Relaxed structures from a DFT study of OH on N's site in free-standing monolayer h-BN

They can include metastable forms and reference structures, such as a clean host or a free molecule. Learned potentials proposed many of the starting structures, and made any amorphous part.

A slab (B81HN80O, charge -1, net moment 1 μB), relaxed in r2SCAN+rVV10:
163
Lattice="22.4948 0 0 -11.2474 19.4811 0 0 0 16" pbc="T T F"
N -6.218 16.575 6.632
B -4.975 17.302 6.631
N -4.967 18.741 6.631
N 5.002 1.419 6.713
N 7.501 1.432 6.694
N 9.999 1.439 6.719
B 6.236 2.145 6.73
B 8.742 2.158 6.719
B 11.244 2.164 6.748
B -6.25 10.825 6.748
N -6.245 12.266 6.718
N 13.743 12.28 6.75
B -7.496 12.995 6.719
B -4.988 12.979 6.713
N -7.489 14.433 6.694
N -4.98 14.417 6.676
N -2.48 14.416 6.732
B -6.231 15.142 6.663
B -3.73 15.139 6.683
B -8.739 15.172 6.731
N -8.728 16.604 6.715
N -3.723 16.579 6.653
N -1.229 16.584 6.733
B -7.469 17.302 6.658
B -2.479 17.305 6.683
N -7.444 18.728 6.65
N -2.479 18.749 6.676
B -8.689 19.446 6.729
B -6.221 19.462 6.657
B -3.732 19.47 6.662
B -1.238 19.475 6.714
B 12.508 -0.001 6.793
N 2.505 1.384 6.793
N 12.495 1.444 6.779
B 3.719 2.117 6.793
B 13.742 2.168 6.821
N 6.226 3.59 6.792
N 8.733 3.603 6.75
N 11.235 3.609 6.753
N 13.733 3.613 6.807
B 7.472 4.315 6.791
B 9.98 4.328 6.759
B 12.483 4.333 6.775
N 7.476 5.763 6.834
N 9.98 5.774 6.78
N 12.48 5.779 6.773
N 14.979 5.782 6.829
B 8.725 6.491 6.819
B 11.229 6.5 6.778
B 13.731 6.502 6.788
N 8.732 7.938 6.847
N 11.232 7.946 6.788
N 13.732 7.947 6.772
N 16.234 7.944 6.807
B 9.981 8.668 6.825
B 12.483 8.671 6.777
B 14.985 8.667 6.774
B 17.49 8.658 6.82
N -5.001 10.1 6.778
N -2.496 10.088 6.847
N 9.988 10.115 6.846
N 12.486 10.116 6.779
N 14.989 10.11 6.752
B -3.744 10.813 6.791
B 11.238 10.844 6.818
B 13.739 10.838 6.758
N -3.738 12.255 6.752
N -1.238 12.251 6.83
N 11.244 12.29 6.832
B -2.486 12.974 6.77
B 12.495 13.017 6.79
N 0.017 14.42 6.824
N 12.5 14.459 6.792
B -1.232 15.141 6.762
N 1.267 16.59 6.831
B 0.017 17.31 6.771
B -9.974 17.367 6.795
N -9.946 18.786 6.796
N 0.014 18.754 6.753
N 2.511 18.761 6.849
B 15.009 0.006 6.902
N 14.99 1.45 6.883
N 3.708 3.562 6.887
N 16.224 3.62 6.95
B 4.952 4.29 6.866
B 14.981 4.337 6.858
N 4.969 5.74 6.92
N 17.474 5.783 6.948
B 6.217 6.472 6.893
B 16.231 6.501 6.858
N -3.758 7.936 6.88
N 6.231 7.922 6.924
B -2.5 8.642 6.898
B 7.48 8.656 6.898
N 0.003 10.081 6.924
N 7.492 10.105 6.923
B -1.243 10.806 6.868
B 1.253 10.804 6.938
B 8.741 10.84 6.897
N 1.26 12.253 6.912
N 8.751 12.289 6.922
B 0.012 12.975 6.856
B 2.509 12.981 6.933
B 10 13.026 6.891
N 2.515 14.427 6.913
N 10.01 14.473 6.917
B 1.266 15.146 6.857
B 3.766 15.158 6.94
B 11.257 15.213 6.863
N 3.767 16.601 6.928
N 11.265 16.655 6.882
B 2.516 17.318 6.87
B 0.177 0.265 6.951
B 1.108 1.871 6.951
B 16.236 2.175 6.962
B 2.406 4.205 6.996
B 17.472 4.341 7.041
N 2.453 5.69 7.02
B 1.222 6.437 7.035
B 3.703 6.432 6.976
B -1.259 6.464 7.048
B 18.732 6.493 6.959
N -1.255 7.915 6.967
N 1.237 7.898 6.996
N 3.727 7.895 6.985
B -0.004 8.63 6.964
B 2.484 8.624 6.987
B 4.976 8.633 6.963
N 2.498 10.079 6.973
N 4.993 10.088 6.974
B 3.746 10.81 6.974
B 6.243 10.826 6.959
N 3.758 12.26 6.968
N 6.257 12.277 6.974
B 5.008 12.995 6.975
B 7.509 13.02 6.963
N 5.017 14.442 6.975
N 7.523 14.47 6.986
B 6.27 15.182 6.99
B 8.778 15.224 6.975
N 6.275 16.625 7.003
N 8.796 16.678 7.019
B 5.02 17.332 6.971
B 7.533 17.369 7.043
B 10.057 17.463 6.991
N 5.013 18.773 6.975
B 17.516 0.02 7.06
N 17.477 1.462 7.064
N 1.149 3.443 7.086
N -0.025 5.72 7.099
N -2.524 5.773 7.058
N 7.53 18.806 7.116
N 10.089 18.932 7.074
N 18.701 3.632 7.231
B -0.039 4.253 7.237
B 20.043 0.071 7.256
B 18.711 2.184 7.264
B 19.962 4.341 7.256
N 19.927 1.484 7.52
N -1.313 3.633 7.504
B 21.013 2.289 8.043
O -0.886 1.877 9.205
H -0.067 2.355 9.369

A slab (B81HN80O, charge -1, net moment 1 μB), relaxed in r2SCAN+rVV10:
163
Lattice="22.4948 0 0 -11.2474 19.4811 0 0 0 16" pbc="T T F"
B 7.497 0.002 7.037
B 9.997 0 7.014
B 12.497 0 7.007
B 14.995 0 7.007
B 17.492 -0.001 7.015
N 7.498 1.444 7.044
N 9.998 1.443 7.017
N 12.498 1.443 7.009
N 14.997 1.443 7.012
N 17.497 1.441 7.027
B 8.748 2.165 7.033
B 11.248 2.165 7.016
B 13.747 2.165 7.014
B 16.245 2.164 7.026
N 8.749 3.608 7.038
N 11.249 3.608 7.019
N 13.749 3.608 7.019
N 16.25 3.606 7.035
B 9.999 4.33 7.029
B 12.499 4.33 7.022
B 14.999 4.329 7.029
N 10 5.773 7.03
N 12.5 5.773 7.024
N 15 5.771 7.032
B 8.75 6.494 7.039
B 11.25 6.494 7.028
B 13.75 6.494 7.029
B 16.25 6.492 7.044
N -3.745 7.93 7.05
N 3.75 7.936 7.046
N 6.25 7.937 7.039
N 8.75 7.938 7.031
N 11.25 7.938 7.027
N 13.75 7.937 7.03
N 16.25 7.935 7.038
B -4.995 8.655 7.041
B -2.496 8.653 7.044
B 0.002 8.654 7.043
B 2.501 8.656 7.039
B 5 8.657 7.035
B 7.5 8.659 7.031
B 10 8.659 7.029
B 12.5 8.659 7.03
B 14.999 8.658 7.034
N -4.997 10.099 7.031
N -2.498 10.097 7.029
N 0 10.098 7.023
N 2.5 10.1 7.019
N 5 10.101 7.019
N 7.5 10.102 7.022
N 10 10.103 7.026
N 12.499 10.103 7.031
N 14.998 10.102 7.032
B -6.247 10.823 7.033
B -3.748 10.821 7.028
B -1.249 10.82 7.023
B 1.25 10.821 7.018
B 3.75 10.822 7.015
B 6.25 10.823 7.018
B 8.75 10.824 7.024
B 11.249 10.825 7.032
B 13.748 10.825 7.035
N -6.249 12.268 7.032
N -3.75 12.265 7.023
N -1.25 12.264 7.015
N 1.249 12.264 7.009
N 3.749 12.265 7.008
N 6.249 12.266 7.012
N 8.749 12.267 7.022
N 11.249 12.269 7.035
N 13.747 12.269 7.04
B -7.499 12.992 7.042
B -5 12.989 7.029
B -2.5 12.987 7.018
B -0.001 12.986 7.011
B 2.499 12.986 7.007
B 4.999 12.987 7.009
B 7.499 12.987 7.017
B 9.999 12.989 7.033
B 12.498 12.991 7.046
N -5.001 14.433 7.029
N -2.501 14.43 7.015
N -0.001 14.429 7.007
N 2.499 14.429 7.002
N 4.999 14.43 7.004
N 7.498 14.431 7.015
N 9.999 14.434 7.038
B -6.251 15.157 7.045
B -3.751 15.153 7.022
B -1.251 15.152 7.011
B 1.249 15.151 7.004
B 3.749 15.151 7.002
B 6.248 15.15 7.009
B 8.747 15.151 7.029
N -3.751 16.596 7.023
N -1.251 16.595 7.008
N 1.249 16.594 7.002
N 3.748 16.594 6.999
N 6.248 16.594 7.005
N 8.747 16.596 7.029
B -5.001 17.32 7.042
B -2.501 17.317 7.016
B -0.001 17.316 7.006
B 2.499 17.316 7.002
B 4.997 17.315 7.003
B 7.495 17.313 7.016
N -2.5 18.76 7.018
N -0.001 18.759 7.006
N 2.499 18.759 7.002
N 4.998 18.759 7.004
N 7.496 18.758 7.016
B 8.737 19.475 7.042
B 4.997 0.006 7.099
O -0.052 1.413 7.136
N 4.999 1.445 7.118
N 19.996 1.437 7.059
B 6.246 2.166 7.085
B 18.74 2.164 7.057
B 21.224 2.158 7.134
N 6.251 3.609 7.099
N 18.753 3.602 7.081
B -2.489 4.317 7.13
B 4.997 4.328 7.149
B 7.498 4.329 7.064
B 17.499 4.327 7.059
N -2.491 5.759 7.104
N 0.005 5.764 7.123
N 2.502 5.771 7.12
N 5.001 5.773 7.101
N 7.5 5.773 7.056
N 17.501 5.768 7.059
B -3.742 6.486 7.072
B -1.241 6.484 7.091
B 1.254 6.489 7.1
B 3.749 6.491 7.087
B 6.249 6.493 7.064
N -1.246 7.929 7.053
N 1.251 7.934 7.053
N -7.502 14.437 7.051
N 12.496 14.436 7.061
B -8.751 15.161 7.073
B 11.247 15.155 7.062
N -8.755 16.608 7.104
N -6.253 16.601 7.052
N 11.246 16.603 7.083
B -10.003 17.331 7.131
B -7.502 17.328 7.09
B 9.995 17.311 7.059
N -7.503 18.768 7.121
N -5 18.762 7.052
N 9.993 18.763 7.06
B 11.232 19.465 7.134
B 2.506 0.03 7.238
B 3.744 2.163 7.241
N -1.234 3.583 7.197
N 3.755 3.611 7.247
B 0.03 4.32 7.239
B 2.496 4.325 7.243
N -10.011 18.785 7.198
N 2.512 1.445 7.367
N 1.258 3.617 7.37
B 1.303 2.195 7.831
H 1.014 2.024 9.001

A slab (B81HN80O, charge -2), relaxed in r2SCAN+rVV10:
163
Lattice="22.4948 0 0 -11.2474 19.4811 0 0 0 16" pbc="T T F"
N 3.732 16.58 6.547
N 6.23 16.576 6.543
B 4.986 17.305 6.526
N 4.977 18.743 6.514
N 14.997 1.432 6.612
N 17.494 1.421 6.629
N 2.488 14.418 6.646
N 4.988 14.418 6.612
B 3.738 15.14 6.597
B 6.241 15.144 6.602
N 1.236 16.584 6.624
B 2.487 17.306 6.575
B 7.483 17.307 6.583
N 2.486 18.749 6.569
N 7.461 18.729 6.553
B 1.244 19.475 6.624
B 3.742 19.471 6.559
B 6.236 19.468 6.554
N 10.003 1.442 6.728
N 12.5 1.438 6.653
B 16.266 2.146 6.67
B 11.254 2.162 6.707
B 13.758 2.156 6.663
N 11.263 3.607 6.743
N 13.765 3.601 6.73
N 3.745 12.257 6.713
N 6.25 12.265 6.709
B 2.492 12.975 6.708
B 4.995 12.979 6.676
B 7.501 12.994 6.714
N -0.011 14.421 6.728
N 7.495 14.43 6.665
B 1.238 15.142 6.663
B 8.746 15.17 6.718
N -1.261 16.59 6.728
N 8.737 16.6 6.685
B -0.012 17.31 6.667
N -0.009 18.754 6.658
B -1.257 19.479 6.716
B 8.703 19.466 6.718
B 7.487 0.005 6.839
N 7.509 1.447 6.844
N 19.973 1.376 6.848
B 18.784 2.114 6.807
B 8.753 2.166 6.794
N 8.765 3.611 6.812
N 16.272 3.588 6.783
B 10.013 4.329 6.787
B 12.519 4.324 6.759
B 15.031 4.312 6.791
N 10.018 5.776 6.81
N 12.519 5.77 6.807
B 8.764 6.497 6.837
B 11.269 6.495 6.819
N 8.766 7.944 6.828
N 11.267 7.942 6.841
B 7.51 8.663 6.823
B 10.015 8.666 6.832
N 2.502 10.093 6.834
N 5.006 10.102 6.791
N 7.51 10.108 6.788
N 10.012 10.112 6.829
B 1.249 10.807 6.833
B 3.748 10.813 6.779
B 6.254 10.823 6.762
B 8.759 10.834 6.796
N -1.254 12.256 6.845
N 1.244 12.255 6.768
N 8.756 12.277 6.771
B -0.006 12.976 6.78
B 10.004 13.013 6.817
N -2.509 14.428 6.826
N 9.999 14.452 6.809
B -1.261 15.147 6.76
N -3.761 16.6 6.843
B -2.513 17.318 6.779
B 9.984 17.36 6.814
N -2.506 18.76 6.767
N 9.963 18.779 6.832
B 6.254 2.171 6.947
B 7.51 4.332 6.884
B 17.555 4.284 6.902
N 7.52 5.779 6.876
N 15.023 5.76 6.859
B 6.261 6.496 6.909
B 13.776 6.485 6.851
B 16.287 6.467 6.923
N 3.763 7.939 6.911
N 6.265 7.944 6.855
N 13.768 7.935 6.887
N 16.269 7.921 6.949
B 2.503 8.642 6.91
B 5.006 8.656 6.852
B 12.519 8.663 6.873
B 15.022 8.651 6.928
N -2.492 10.083 6.945
N 0.003 10.086 6.895
N 12.511 10.11 6.891
N 15.009 10.102 6.944
B -3.739 10.81 6.945
B -1.246 10.805 6.897
B 11.261 10.839 6.864
B 13.76 10.836 6.928
N -3.751 12.262 6.917
N 11.255 12.284 6.871
N 13.749 12.284 6.946
B -5.001 12.995 6.933
B -2.503 12.982 6.864
B 12.5 13.021 6.924
N -5.01 14.441 6.919
N 12.49 14.465 6.95
B -3.761 15.158 6.863
B 11.243 15.204 6.897
N 11.232 16.642 6.926
B -5.017 17.334 6.903
N -5.008 18.771 6.907
B 4.978 0.023 7.013
N 5.021 1.458 7.036
N 6.274 3.616 6.967
N 18.786 3.559 6.955
N 17.529 5.74 6.958
N 5.024 5.783 6.999
B -3.693 6.43 7.01
B 3.76 6.489 7.005
N -3.722 7.9 6.998
N -1.231 7.904 7.007
N 1.261 7.922 6.981
B -4.968 8.631 6.973
B -2.476 8.624 6.986
B 0.01 8.63 6.964
N -4.987 10.089 6.965
B -6.236 10.824 6.958
N -6.25 12.275 6.958
B -7.501 13.017 6.963
N -7.515 14.464 6.978
B -8.77 15.218 6.993
B -6.264 15.182 6.954
N -6.269 16.622 6.957
N -8.787 16.664 7.04
B -10.05 17.447 7.048
B -7.529 17.373 7.024
B 22.348 0.221 7.061
B -2.388 4.202 7.085
B 5.013 4.333 7.083
N -2.451 5.699 7.064
N 2.528 5.779 7.105
B -1.212 6.434 7.077
B 1.262 6.461 7.09
N -7.527 18.802 7.077
N -1.158 3.472 7.22
N 0.03 5.729 7.156
N -10.087 18.9 7.155
B 2.457 0.093 7.276
B 3.77 2.173 7.279
N 3.797 3.629 7.275
B 0.05 4.24 7.347
B 2.518 4.333 7.33
B 21.336 1.853 7.426
N 2.571 1.478 7.526
N 1.324 3.642 7.598
B 1.534 2.302 8.307
H 21.312 1.63 8.63
O 1.15 2.01 9.486

A slab (B81HN80O, charge -2), relaxed in r2SCAN+rVV10:
163
Lattice="22.4948 0 0 -11.2474 19.4811 0 0 0 16" pbc="T T F"
B 9.997 0.001 7.016
B 12.497 0 6.992
B 14.995 0 6.989
B 17.492 -0.001 7.003
N 9.998 1.444 7.03
N 12.498 1.443 7.007
N 14.998 1.443 7.006
N 17.497 1.442 7.026
B 11.248 2.165 7.024
B 13.747 2.165 7.013
B 16.245 2.165 7.025
N 11.25 3.608 7.038
N 13.75 3.608 7.031
N 16.251 3.606 7.047
B 12.499 4.33 7.039
B 14.999 4.329 7.044
N 12.5 5.773 7.05
N -2.498 10.097 7.045
N 0.001 10.098 7.034
N 2.501 10.1 7.03
N 5 10.101 7.033
N 7.5 10.102 7.041
B -3.747 10.821 7.044
B -1.248 10.82 7.029
B 1.251 10.82 7.019
B 3.75 10.821 7.019
B 6.25 10.822 7.027
B 8.75 10.823 7.041
N -3.749 12.265 7.033
N -1.25 12.264 7.011
N 1.25 12.264 6.997
N 3.75 12.265 6.997
N 6.25 12.266 7.01
N 8.75 12.267 7.033
B -4.999 12.989 7.044
B -2.499 12.987 7.017
B 0 12.986 6.996
B 2.499 12.986 6.988
B 4.999 12.986 6.995
B 7.499 12.987 7.016
B 9.999 12.989 7.046
N -5.001 14.433 7.045
N -2.501 14.431 7.01
N -0.001 14.43 6.985
N 2.499 14.43 6.975
N 4.999 14.43 6.983
N 7.499 14.431 7.008
N 9.999 14.434 7.049
B 6.248 15.15 6.991
B -3.75 15.154 7.028
B -1.251 15.152 6.995
B 1.249 15.151 6.976
B 3.749 15.151 6.974
B 8.748 15.15 7.027
N -3.751 16.597 7.033
N -1.251 16.595 6.996
N 1.249 16.595 6.974
N 3.749 16.594 6.971
N 6.249 16.594 6.986
N 8.748 16.596 7.027
B -2.501 17.318 7.017
B -0.001 17.317 6.986
B 2.499 17.316 6.973
B 4.997 17.315 6.978
B 7.496 17.313 7.004
N -2.5 18.761 7.027
N 0 18.76 6.994
N 2.499 18.759 6.981
N 4.999 18.759 6.985
N 7.497 18.758 7.007
B 8.738 19.475 7.04
B 4.998 0.006 7.139
B 7.497 0.002 7.062
O -0.052 1.413 7.148
N 7.499 1.444 7.078
N 19.997 1.437 7.065
B 6.247 2.166 7.129
B 8.748 2.165 7.059
B 18.741 2.165 7.063
B 21.225 2.159 7.147
N 6.251 3.609 7.147
N 8.75 3.608 7.072
N 18.753 3.602 7.098
B 7.499 4.329 7.105
B 9.999 4.33 7.057
B 17.5 4.327 7.076
N -2.491 5.759 7.134
N 5.002 5.773 7.148
N 7.501 5.773 7.098
N 10 5.773 7.063
N 15 5.771 7.057
N 17.501 5.768 7.086
B -3.741 6.486 7.099
B -1.24 6.485 7.123
B 1.255 6.489 7.14
B 3.75 6.491 7.131
B 6.249 6.493 7.106
B 8.75 6.494 7.074
B 11.25 6.494 7.056
B 13.75 6.494 7.055
B 16.25 6.492 7.069
N -3.744 7.93 7.079
N -1.246 7.929 7.082
N 1.252 7.934 7.085
N 3.751 7.936 7.081
N 6.251 7.937 7.074
N 8.751 7.938 7.064
N 11.25 7.938 7.058
N 13.75 7.937 7.06
N 16.25 7.935 7.068
B -4.994 8.655 7.067
B -2.495 8.653 7.068
B 0.003 8.654 7.066
B 2.501 8.656 7.064
B 5 8.657 7.062
B 7.5 8.658 7.059
B 10 8.659 7.057
B 12.5 8.659 7.059
B 15 8.658 7.063
N -4.997 10.099 7.056
N 10 10.103 7.052
N 12.499 10.103 7.061
N 14.999 10.102 7.062
B -6.246 10.823 7.057
B 11.25 10.824 7.056
B 13.749 10.825 7.063
N -6.249 12.268 7.056
N 11.249 12.269 7.059
N 13.748 12.269 7.069
B -7.498 12.992 7.067
B 12.498 12.991 7.071
N -7.501 14.437 7.079
N 12.497 14.436 7.087
B -8.75 15.162 7.1
B -6.25 15.158 7.068
B 11.248 15.156 7.078
N -8.755 16.608 7.135
N -6.253 16.601 7.081
N 11.247 16.603 7.1
B -7.501 17.329 7.123
B -5.001 17.321 7.065
B 9.996 17.311 7.064
N -5 18.762 7.083
N 9.994 18.763 7.066
B 11.233 19.466 7.147
N 5 1.446 7.165
N -1.233 3.582 7.223
B -2.487 4.317 7.153
B 4.998 4.328 7.199
N 0.006 5.764 7.162
N 2.503 5.771 7.167
B -10.002 17.332 7.154
N -10.011 18.786 7.223
N -7.502 18.768 7.161
B 2.507 0.031 7.274
B 3.745 2.163 7.289
N 3.756 3.611 7.298
B 0.031 4.32 7.275
B 2.497 4.326 7.29
N 2.512 1.445 7.412
N 1.258 3.617 7.413
B 1.3 2.193 7.866
H 0.991 2.013 9.029

A slab (B81HN80O, charge +2), relaxed in HSE06:
163
Lattice="22.4557 0 0 -11.2278 19.4472 0 0 0 16" pbc="T T F"
B 7.49 -0.001 7.115
B 9.981 0.001 7.088
B 12.479 0.002 7.075
B 14.971 0 7.073
B 17.463 0.001 7.083
N 7.487 1.441 7.123
N 9.982 1.441 7.093
N 12.477 1.441 7.08
N 14.973 1.442 7.08
N 17.47 1.442 7.094
N 19.968 1.438 7.13
B 8.738 2.162 7.109
B 11.231 2.16 7.088
B 13.723 2.162 7.082
B 16.218 2.163 7.091
B 18.706 2.164 7.119
N 8.733 3.602 7.113
N 11.229 3.602 7.092
N 13.724 3.602 7.088
N 16.221 3.602 7.1
N 18.718 3.599 7.136
B 7.49 4.32 7.131
B 9.981 4.322 7.102
B 12.478 4.323 7.091
B 14.971 4.322 7.096
B 17.464 4.323 7.118
N 7.484 5.761 7.125
N 9.98 5.762 7.103
N 12.476 5.763 7.095
N 14.971 5.763 7.1
N 17.468 5.76 7.12
B -1.249 6.485 7.146
B 6.238 6.487 7.132
B 8.737 6.485 7.11
B 11.23 6.481 7.098
B 13.723 6.483 7.097
B 16.219 6.482 7.108
B 18.712 6.478 7.128
N -3.741 7.919 7.116
N -1.247 7.92 7.121
N 1.249 7.922 7.13
N 3.744 7.924 7.125
N 6.238 7.923 7.114
N 8.733 7.923 7.103
N 11.228 7.923 7.098
N 13.724 7.923 7.099
N 16.22 7.922 7.106
B -4.991 8.643 7.107
B -2.494 8.643 7.112
B -0.001 8.643 7.116
B 2.497 8.648 7.118
B 4.994 8.647 7.111
B 7.486 8.643 7.103
B 9.98 8.645 7.099
B 12.478 8.644 7.098
B 14.97 8.641 7.102
N -4.99 10.083 7.102
N -2.495 10.082 7.101
N 0 10.082 7.099
N 2.496 10.084 7.098
N 4.991 10.084 7.095
N 7.486 10.084 7.094
N 9.981 10.084 7.096
N 12.476 10.084 7.099
N 14.971 10.084 7.101
B -6.236 10.805 7.101
B -3.743 10.802 7.099
B -1.249 10.805 7.095
B 1.251 10.806 7.092
B 3.744 10.804 7.09
B 6.239 10.807 7.089
B 8.736 10.805 7.092
B 11.228 10.803 7.098
B 13.721 10.805 7.102
N -6.238 12.245 7.102
N -3.743 12.244 7.095
N -1.248 12.244 7.087
N 1.248 12.244 7.081
N 3.744 12.245 7.079
N 6.239 12.245 7.081
N 8.734 12.245 7.089
N 11.229 12.245 7.101
N 13.723 12.246 7.106
B -7.486 12.964 7.107
B -4.992 12.965 7.099
B -2.494 12.966 7.089
B 0 12.963 7.08
B 2.496 12.967 7.076
B 4.994 12.967 7.076
B 7.487 12.964 7.083
B 9.981 12.965 7.097
B 12.476 12.965 7.109
N -7.487 14.409 7.116
N -4.991 14.406 7.1
N -2.496 14.405 7.086
N 0 14.405 7.075
N 2.496 14.406 7.069
N 4.992 14.406 7.07
N 7.487 14.406 7.081
N 9.982 14.407 7.101
N 12.475 14.408 7.12
B -6.237 15.126 7.112
B -3.742 15.123 7.094
B -1.249 15.126 7.08
B 1.251 15.127 7.07
B 3.744 15.125 7.068
B 6.239 15.126 7.074
B 8.735 15.124 7.092
B 11.228 15.123 7.118
B 13.719 15.126 7.129
N -6.24 16.568 7.12
N -3.744 16.567 7.098
N -1.248 16.567 7.08
N 1.249 16.566 7.069
N 3.744 16.567 7.066
N 6.24 16.568 7.072
N 8.736 16.569 7.095
N 11.228 16.571 7.137
B -7.483 17.283 7.145
B -4.991 17.286 7.115
B -2.492 17.288 7.091
B 0.002 17.286 7.075
B 2.496 17.288 7.067
B 4.993 17.288 7.069
B 7.485 17.283 7.084
B 9.98 17.279 7.119
N -4.99 18.728 7.128
N -2.494 18.727 7.096
N 0.001 18.727 7.077
N 2.497 18.728 7.069
N 4.993 18.728 7.072
N 7.488 18.728 7.089
N 9.982 18.735 7.13
B 8.724 19.442 7.114
B 2.504 0.001 7.24
B 4.997 0.002 7.161
O -0.032 1.422 7.224
N 4.993 1.44 7.178
B 3.752 2.153 7.249
B 6.242 2.159 7.151
B 21.179 2.166 7.19
N -1.235 3.584 7.22
N 3.739 3.599 7.246
N 6.236 3.6 7.157
B 0.005 4.329 7.24
B 4.995 4.325 7.184
B 19.959 4.317 7.17
N -2.49 5.754 7.151
N 0.002 5.76 7.173
N 2.496 5.765 7.18
N 4.988 5.761 7.158
B 1.253 6.487 7.163
B 3.744 6.486 7.153
N -8.737 16.575 7.152
B 12.47 17.288 7.17
N -9.989 18.746 7.221
N -7.486 18.729 7.172
B 11.218 19.419 7.191
N 2.504 1.432 7.317
N 1.245 3.613 7.318
B 2.493 4.334 7.25
B 1.282 2.18 7.685
H 1.199 2.131 8.934

A slab (B81HN80O, charge +1, net moment 1 μB), relaxed in HSE06:
163
Lattice="22.4557 0 0 -11.2278 19.4472 0 0 0 16" pbc="T T F"
B 9.98 0 0.043
B 12.473 0 0.035
B 14.966 0 0.036
B 17.458 -0.001 0.046
N 9.979 1.44 0.042
N 12.475 1.44 0.033
N 14.97 1.44 0.037
B 8.735 2.161 0.049
B 11.227 2.161 0.034
B 13.72 2.161 0.032
B 16.212 2.162 0.045
N 8.731 3.601 0.046
N 11.227 3.601 0.028
N 13.722 3.601 0.027
N 16.217 3.6 0.044
B 9.981 4.322 0.032
B 12.473 4.322 0.023
B 14.966 4.323 0.032
N 7.484 5.761 0.047
N 9.979 5.761 0.025
N 12.474 5.761 0.015
N 14.969 5.761 0.027
B 6.241 6.484 0.049
B 8.734 6.483 0.03
B 11.227 6.482 0.015
B 13.72 6.482 0.017
B 16.213 6.483 0.037
N -3.744 7.918 0.048
N -1.25 7.919 0.049
N 1.246 7.92 0.046
N 3.742 7.921 0.038
N 6.237 7.921 0.032
N 8.732 7.922 0.02
N 11.226 7.922 0.009
N 13.721 7.922 0.013
N 16.216 7.921 0.032
B -2.5 8.644 0.046
B -0.003 8.645 0.042
B 2.496 8.645 0.035
B 4.992 8.645 0.028
B 7.486 8.643 0.021
B 9.98 8.642 0.011
B 12.474 8.642 0.009
B 14.967 8.642 0.021
B 17.461 8.642 0.039
N -4.993 10.081 0.036
N -2.498 10.081 0.041
N -0.002 10.08 0.034
N 2.494 10.081 0.023
N 4.989 10.082 0.017
N 7.484 10.082 0.014
N 9.979 10.083 0.008
N 12.474 10.083 0.008
N 14.968 10.082 0.021
B -3.746 10.803 0.039
B -1.251 10.803 0.037
B 1.246 10.804 0.026
B 3.742 10.804 0.017
B 6.238 10.803 0.014
B 8.732 10.802 0.01
B 11.226 10.801 0.007
B 13.721 10.801 0.014
B 16.215 10.802 0.029
N -6.241 12.243 0.03
N -3.746 12.243 0.04
N -1.25 12.242 0.036
N 1.246 12.242 0.024
N 3.742 12.243 0.015
N 6.237 12.244 0.013
N 8.732 12.244 0.012
N 11.226 12.244 0.011
N 13.72 12.244 0.017
B -4.993 12.962 0.037
B -2.498 12.963 0.039
B -0.002 12.964 0.031
B 2.494 12.964 0.02
B 4.989 12.963 0.015
B 7.484 12.961 0.015
B 9.979 12.96 0.014
B 12.473 12.96 0.017
B 14.968 12.961 0.026
N -7.49 14.406 0.032
N -4.994 14.404 0.039
N -2.498 14.404 0.042
N -0.002 14.404 0.033
N 2.494 14.404 0.022
N 4.99 14.405 0.019
N 7.485 14.405 0.021
N 9.979 14.405 0.023
N 12.473 14.406 0.028
B -6.239 15.121 0.038
B -3.744 15.123 0.043
B -1.249 15.124 0.039
B 1.246 15.124 0.029
B 3.741 15.124 0.023
B 6.236 15.122 0.024
B 8.731 15.119 0.027
B 11.226 15.117 0.033
B 13.72 15.12 0.037
N -6.242 16.565 0.045
N -3.746 16.566 0.047
N -1.25 16.565 0.041
N 1.246 16.566 0.031
N 3.743 16.566 0.028
N 6.238 16.566 0.031
N 8.734 16.568 0.037
B -2.496 17.285 0.046
B -0.001 17.285 0.037
B 2.493 17.285 0.031
B 4.987 17.284 0.032
B 7.481 17.28 0.038
N -2.497 18.727 0.049
N -0.001 18.727 0.038
N 2.495 18.727 0.033
N 4.991 18.727 0.038
N 7.486 18.727 0.048
B 7.488 -0.001 0.057
O -0.028 1.424 0.134
N 4.99 1.439 0.092
N 7.484 1.44 0.06
N 17.467 1.44 0.052
N 19.967 1.437 0.075
B 3.759 2.161 0.139
B 6.245 2.161 0.076
B 18.7 2.164 0.066
B 21.169 2.171 0.11
N -1.24 3.586 0.127
N 3.737 3.598 0.138
N 6.235 3.6 0.079
N 18.714 3.598 0.074
B -0.006 4.338 0.131
B 2.503 4.335 0.136
B 4.998 4.326 0.095
B 7.489 4.323 0.057
B 17.457 4.324 0.056
B 19.95 4.322 0.092
N -2.495 5.754 0.075
N -0.003 5.759 0.081
N 2.494 5.762 0.083
N 4.988 5.76 0.071
N 17.464 5.759 0.052
B -1.255 6.487 0.066
B 1.249 6.489 0.07
B 3.746 6.488 0.062
B 18.707 6.482 0.058
N -8.739 16.57 0.056
N 11.226 16.569 0.052
B -7.484 17.278 0.056
B -4.99 17.283 0.051
B 9.977 17.273 0.051
B 12.471 17.277 0.073
N -9.99 18.741 0.115
N -7.489 18.726 0.077
N -4.993 18.727 0.06
N 9.98 18.734 0.066
B -8.722 19.434 0.125
B -6.231 19.445 0.077
B 8.719 19.439 0.062
B 11.217 19.409 0.102
N 2.499 1.43 0.175
N 1.241 3.61 0.176
B 1.282 2.18 0.455
H 1.295 2.186 1.761
